Relaxed structures: Fm-3m Ag(111) on P212121 As2O5(101)

12 cells of Ag(111) on 1 of As2O5(101), with [01-1] along [010]; the film is strained by −1.8% and −2.1% in the plane and +1.8% along its normal. The learned potential PET-MAD placed the film on the substrate, for up to three pairs of terminations. DFT then relaxed up to 6 Å on each side of the interface, with the rest of the substrate held and the rest of the film rigid, and the same atoms of each slab alone.

The strained slab of Fm-3m Ag(111) alone (Ag60), relaxed in r2SCAN+rVV10:
60
Lattice="8.477 0 0 0 9.8183 0 0 0 23.04" pbc="T T F"
Ag 0.857 0.633 6.756
Ag 3.682 0.632 6.756
Ag 6.508 0.632 6.755
Ag 2.269 3.087 6.756
Ag 5.095 3.086 6.755
Ag 7.92 3.087 6.754
Ag 0.856 5.542 6.755
Ag 3.683 5.542 6.755
Ag 6.508 5.541 6.754
Ag 2.269 7.996 6.755
Ag 5.095 7.996 6.756
Ag 7.92 7.996 6.756
Ag 2.269 1.442 9.137
Ag 5.095 1.442 9.135
Ag 7.92 1.442 9.137
Ag 0.856 3.897 9.135
Ag 3.682 3.897 9.136
Ag 6.508 3.897 9.136
Ag 2.269 6.351 9.136
Ag 5.095 6.351 9.136
Ag 7.92 6.351 9.136
Ag 0.856 8.805 9.135
Ag 3.682 8.806 9.135
Ag 6.507 8.806 9.137
Ag 0.856 2.254 11.522
Ag 3.682 2.254 11.522
Ag 6.507 2.254 11.522
Ag 2.269 4.709 11.522
Ag 5.094 4.709 11.522
Ag 7.92 4.709 11.522
Ag 0.856 7.163 11.522
Ag 3.682 7.163 11.522
Ag 6.507 7.163 11.522
Ag 2.269 9.618 11.522
Ag 5.094 9.618 11.522
Ag 7.92 9.618 11.522
Ag 0.856 0.615 13.911
Ag 3.682 0.615 13.911
Ag 6.508 0.615 13.911
Ag 2.269 3.069 13.911
Ag 5.095 3.069 13.911
Ag 7.92 3.069 13.911
Ag 0.856 5.524 13.911
Ag 3.682 5.524 13.911
Ag 6.508 5.524 13.911
Ag 2.269 7.978 13.911
Ag 5.095 7.978 13.911
Ag 7.92 7.978 13.911
Ag 2.268 1.437 16.314
Ag 5.094 1.437 16.314
Ag 7.92 1.437 16.314
Ag 0.855 3.891 16.314
Ag 3.681 3.891 16.314
Ag 6.507 3.891 16.314
Ag 2.268 6.346 16.314
Ag 5.094 6.346 16.314
Ag 7.92 6.346 16.314
Ag 0.855 8.801 16.314
Ag 3.681 8.801 16.314
Ag 6.507 8.801 16.314
